Relaxed structures from a DFT study of SiHCl3 adsorbed on bare β-Ga2O3(010)

They can include metastable forms and reference structures, such as a clean host or a free molecule. Learned potentials proposed many of the starting structures, and made any amorphous part.

A slab (Cl3Ga48HO72Si), relaxed in r2SCAN+rVV10 with the first 40 atoms held:
125
Lattice="11.595 0 0 -2.9132 11.8541 0 0 0 29" pbc="T T F"
O 1.456 0.069 5.014
O 7.253 0.069 5.014
O 1.499 3.641 5.036
O 7.296 3.641 5.036
O 4.134 3.983 5
O 9.931 3.983 5
O -1.263 7.878 5.001
O 4.535 7.878 5.001
O 1.372 8.219 5.035
O 7.17 8.219 5.035
O 1.415 11.791 5.014
O 7.213 11.791 5.014
Ga 1.415 1.8 5.404
Ga 7.213 1.8 5.404
Ga -0.049 4.481 5.366
Ga 5.748 4.481 5.366
Ga 2.92 7.38 5.366
Ga 8.718 7.38 5.366
Ga 1.456 10.06 5.404
Ga 7.253 10.06 5.404
Ga 4.34 0.983 6.488
Ga 10.137 0.983 6.488
Ga 3.006 4.064 6.47
Ga 8.803 4.064 6.47
Ga -0.135 7.796 6.471
Ga 5.663 7.796 6.471
Ga -1.469 10.877 6.488
Ga 4.329 10.877 6.488
O 0.099 5.854 6.574
O 5.896 5.854 6.574
O 2.772 6.006 6.574
O 8.57 6.006 6.574
O 0.068 2.008 6.723
O 5.866 2.008 6.723
O 2.818 2.07 6.684
O 8.616 2.07 6.684
O 0.053 9.79 6.684
O 5.85 9.79 6.684
O 2.803 9.852 6.723
O 8.6 9.852 6.723
O 4.207 4.069 8.044
O 10.008 4.055 8.035
O -1.321 7.781 8.047
O 4.484 7.785 8.044
O 4.304 0.034 8.121
O 7.287 -0.001 8.106
O 10.083 0.007 8.088
O 1.577 3.87 8.107
O 7.365 3.868 8.147
O 1.303 7.983 8.108
O 7.122 7.987 8.137
O -1.424 11.837 8.117
Ga 1.341 1.887 8.244
Ga 7.108 1.897 8.219
Ga 0.034 4.913 8.181
Ga 5.814 4.931 8.198
Ga 8.662 6.934 8.199
Ga 2.858 6.953 8.184
Ga 1.531 9.973 8.249
Ga 7.353 9.956 8.268
Ga 3.014 4.03 9.524
Ga 8.852 4.023 9.51
Ga -0.129 7.831 9.53
Ga 5.659 7.865 9.533
Ga 10.141 0.983 9.61
O 5.89 9.8 9.634
Ga 4.346 10.825 9.621
Ga 4.31 1.02 9.671
O 0.134 1.878 9.734
O 5.941 1.867 9.748
O 2.772 2.069 9.659
O 8.575 2.056 9.672
O 0.021 5.912 9.689
O 2.839 5.933 9.682
O 8.605 5.897 9.703
O 5.871 5.958 9.698
O 0.106 9.797 9.651
O 2.731 9.981 9.733
Ga -1.423 10.859 9.677
O 8.533 10.041 9.774
O 4.261 3.984 11.03
O -1.388 7.865 11.019
O 1.484 3.892 11.082
O 10.012 3.923 11.079
O 4.436 7.919 11.055
O 1.384 7.959 11.075
O 10.01 0.055 11.232
Ga 7.21 1.859 11.173
O 7.192 3.804 11.226
O 7.224 8.034 11.157
O 4.412 11.819 11.238
O 1.602 0.002 11.265
O 4.286 0.035 11.258
Ga 1.297 1.926 11.33
Ga -0.04 4.954 11.3
Ga 5.754 5.013 11.305
Ga 2.906 6.903 11.289
Ga 8.688 6.88 11.308
Ga 1.603 9.925 11.343
Ga 7.506 9.988 11.434
Ga 2.921 4.16 12.337
Ga -0.057 7.712 12.341
Ga 10.147 1.408 12.443
Ga 8.66 4.12 12.39
Ga 5.773 7.77 12.377
O 0.084 9.519 12.635
Ga 4.371 10.531 12.569
O 8.544 2.23 12.686
O 2.807 2.357 12.665
Ga -1.333 10.668 12.708
Ga 4.016 1.026 12.754
O 0.128 2.014 12.793
O 8.654 5.843 12.792
O 2.885 5.875 12.775
O -0.018 5.991 12.775
O 5.808 6.039 12.789
O 5.907 9.595 12.751
O 2.759 9.918 12.798
O 8.627 10.052 12.889
O 5.756 1.655 13.113
Cl -0.057 11.818 14.397
Si 6.403 1.642 14.588
Cl 7.806 0.067 14.702
Cl 7.241 3.409 15.142
H 5.413 1.294 15.615

A slab (Cl3Ga48HO72Si), relaxed in r2SCAN+rVV10 with the first 40 atoms held:
125
Lattice="11.595 0 0 -2.9132 11.8541 0 0 0 29" pbc="T T F"
O 1.456 0.069 5.014
O 7.253 0.069 5.014
O 1.499 3.641 5.036
O 7.296 3.641 5.036
O 4.134 3.983 5
O 9.931 3.983 5
O -1.263 7.878 5.001
O 4.535 7.878 5.001
O 1.372 8.219 5.035
O 7.17 8.219 5.035
O 1.415 11.791 5.014
O 7.213 11.791 5.014
Ga 1.415 1.8 5.404
Ga 7.213 1.8 5.404
Ga -0.049 4.481 5.366
Ga 5.748 4.481 5.366
Ga 2.92 7.38 5.366
Ga 8.718 7.38 5.366
Ga 1.456 10.06 5.404
Ga 7.253 10.06 5.404
Ga 4.34 0.983 6.488
Ga 10.137 0.983 6.488
Ga 3.006 4.064 6.47
Ga 8.803 4.064 6.47
Ga -0.135 7.796 6.471
Ga 5.663 7.796 6.471
Ga -1.469 10.877 6.488
Ga 4.329 10.877 6.488
O 0.099 5.854 6.574
O 5.896 5.854 6.574
O 2.772 6.006 6.574
O 8.57 6.006 6.574
O 0.068 2.008 6.723
O 5.866 2.008 6.723
O 2.818 2.07 6.684
O 8.616 2.07 6.684
O 0.053 9.79 6.684
O 5.85 9.79 6.684
O 2.803 9.852 6.723
O 8.6 9.852 6.723
O -1.341 7.765 8.043
O 7.282 0.009 8.085
O 10.088 0.018 8.095
O 1.556 3.893 8.147
O 7.372 3.906 8.116
O 4.162 4.1 8.091
O 9.986 4.097 8.069
O 4.486 7.775 8.071
O 1.301 7.953 8.134
O 7.094 7.977 8.123
O -1.407 11.842 8.096
O 1.397 11.846 8.065
Ga 1.33 1.913 8.25
Ga 7.146 1.925 8.232
Ga 0.015 4.931 8.203
Ga 5.799 4.918 8.2
Ga 2.87 6.928 8.203
Ga 8.628 6.925 8.195
Ga 1.553 9.938 8.242
Ga 7.33 9.957 8.238
Ga 4.331 1.091 9.522
Ga -0.195 7.793 9.522
Ga 10.13 1.045 9.6
O 2.769 2.079 9.626
Ga 2.999 4.03 9.619
Ga 8.815 4.056 9.564
Ga 5.676 7.836 9.576
O 5.898 9.814 9.647
Ga -1.459 10.785 9.576
Ga 4.344 10.834 9.585
O 5.926 1.966 9.687
O 8.578 2.103 9.657
O 0.065 5.917 9.749
O 2.803 5.939 9.749
O 5.837 5.929 9.712
O 8.629 5.961 9.739
O 0.095 9.715 9.651
O 2.762 9.911 9.731
O 8.507 9.959 9.725
O 0.177 1.852 9.757
O 1.219 11.819 10.937
O 7.342 0.023 11.121
O 7.319 3.91 11.15
O 10.097 3.927 11.094
O -1.386 7.916 11.092
O 4.399 7.936 11.062
O 10.025 0.127 11.217
O 1.6 3.813 11.223
O 4.25 4.019 11.155
O 7.093 8.038 11.164
Ga 1.504 9.99 11.249
O -1.411 11.655 11.204
Ga 1.417 1.718 11.335
Ga 7.076 1.95 11.287
Ga 0.063 4.891 11.348
Ga 5.795 5.014 11.346
Ga 2.922 6.907 11.31
Ga 8.615 6.958 11.345
O 1.466 8.05 11.291
Ga 7.282 10.044 11.309
Ga 10.213 1.517 12.414
Ga 8.744 4.161 12.415
Ga -0.052 7.715 12.408
Ga -1.57 10.324 12.442
Ga 4.563 0.826 12.496
O 3.004 1.852 12.541
Ga 3.004 3.738 12.524
Ga 5.634 7.861 12.49
Ga 4.205 10.717 12.513
O 5.721 9.773 12.633
O 5.958 1.873 12.736
O 0.264 1.894 12.788
O 8.663 2.335 12.794
O 3.018 5.785 12.83
O 8.768 5.894 12.8
O 0.182 5.995 12.787
O 5.842 6.099 12.78
O 0.012 9.548 12.795
O 8.399 9.862 12.794
O 2.45 10.765 12.851
Cl 3.749 8.224 14.17
Si 2.993 6.09 14.457
Cl 2.212 3.881 14.655
H 1.785 6.586 15.113
Cl 4.57 5.628 15.674

A slab (Cl3Ga48HO72Si), relaxed in r2SCAN+rVV10 with the first 40 atoms held:
125
Lattice="11.595 0 0 -2.9132 11.8541 0 0 0 29" pbc="T T F"
O 1.456 0.069 5.014
O 7.253 0.069 5.014
O 1.499 3.641 5.036
O 7.296 3.641 5.036
O 4.134 3.983 5
O 9.931 3.983 5
O -1.263 7.878 5.001
O 4.535 7.878 5.001
O 1.372 8.219 5.035
O 7.17 8.219 5.035
O 1.415 11.791 5.014
O 7.213 11.791 5.014
Ga 1.415 1.8 5.404
Ga 7.213 1.8 5.404
Ga -0.049 4.481 5.366
Ga 5.748 4.481 5.366
Ga 2.92 7.38 5.366
Ga 8.718 7.38 5.366
Ga 1.456 10.06 5.404
Ga 7.253 10.06 5.404
Ga 4.34 0.983 6.488
Ga 10.137 0.983 6.488
Ga 3.006 4.064 6.47
Ga 8.803 4.064 6.47
Ga -0.135 7.796 6.471
Ga 5.663 7.796 6.471
Ga -1.469 10.877 6.488
Ga 4.329 10.877 6.488
O 0.099 5.854 6.574
O 5.896 5.854 6.574
O 2.772 6.006 6.574
O 8.57 6.006 6.574
O 0.068 2.008 6.723
O 5.866 2.008 6.723
O 2.818 2.07 6.684
O 8.616 2.07 6.684
O 0.053 9.79 6.684
O 5.85 9.79 6.684
O 2.803 9.852 6.723
O 8.6 9.852 6.723
O 9.996 4.08 8.041
O -1.289 7.774 8.04
O 1.48 0.016 8.086
O 4.276 0.024 8.091
O 10.093 0.022 8.111
O 1.577 3.88 8.149
O 7.372 3.877 8.115
O 4.197 4.059 8.089
O 4.495 7.738 8.066
O 1.374 7.988 8.149
O 7.11 7.96 8.111
O 4.374 11.85 8.114
Ga 1.33 1.909 8.173
Ga 7.119 1.9 8.25
Ga 0.014 4.924 8.191
Ga 5.824 4.92 8.203
Ga 2.882 6.889 8.221
Ga 8.678 6.953 8.181
Ga 1.572 9.968 8.283
Ga 7.324 9.961 8.253
Ga 8.82 4.047 9.532
Ga 5.705 7.817 9.54
Ga -0.092 7.883 9.516
Ga 4.356 0.973 9.625
O 0.06 1.962 9.624
Ga 3.034 4.002 9.582
O 0.098 9.81 9.575
O 5.909 9.784 9.609
Ga -1.437 10.808 9.582
Ga 10.082 0.994 9.655
O 2.766 2.079 9.687
O 8.572 2.075 9.672
O 8.653 5.943 9.683
O 0.149 5.968 9.672
O 8.546 9.972 9.716
Ga 4.41 10.86 9.672
O 5.938 1.907 9.755
O 2.875 5.875 9.766
O 5.792 5.855 9.762
O 2.717 10.171 9.814
Ga 1.227 1.871 11.033
O 10.133 4.024 11.001
O -1.307 7.915 11.024
O 4.485 7.923 11.026
O 1.581 0.039 11.102
O 7.368 3.903 11.108
O 7.263 7.974 11.082
O 1.496 8.126 11.123
O 7.517 0.007 11.248
O 10.204 0.059 11.262
O 4.252 0.245 11.329
Ga 7.249 1.916 11.324
O 1.47 3.788 11.278
Ga 0.006 5.071 11.291
Ga 8.766 6.899 11.295
Ga 2.94 6.982 11.304
O 4.213 3.728 11.369
Ga 5.786 4.885 11.385
Ga 7.561 9.93 11.4
Ga 1.793 10.12 11.528
Ga 4.503 1.814 12.285
Ga 5.819 7.723 12.339
Ga 0.035 7.882 12.33
Ga 8.824 4.163 12.357
Ga 2.732 4.263 12.623
Ga -1.267 10.809 12.633
O 8.818 2.36 12.653
O 0.16 6.14 12.731
O 6.023 9.53 12.651
O 0.206 9.711 12.678
Ga 4.625 10.708 12.716
Ga 10.067 1.064 12.783
O 6.139 2.056 12.81
O 8.811 5.88 12.786
O 3.025 5.988 12.792
O 5.887 6.003 12.79
O 8.772 9.995 12.778
O 0.279 1.692 12.893
O 2.998 10.069 12.901
O 2.895 2.284 13.168
H 2.029 0.196 13.713
Si 1.517 1.773 13.994
Cl 6.02 11.841 14.399
Cl 1.245 3.909 14.543
Cl 1.144 1.105 15.889
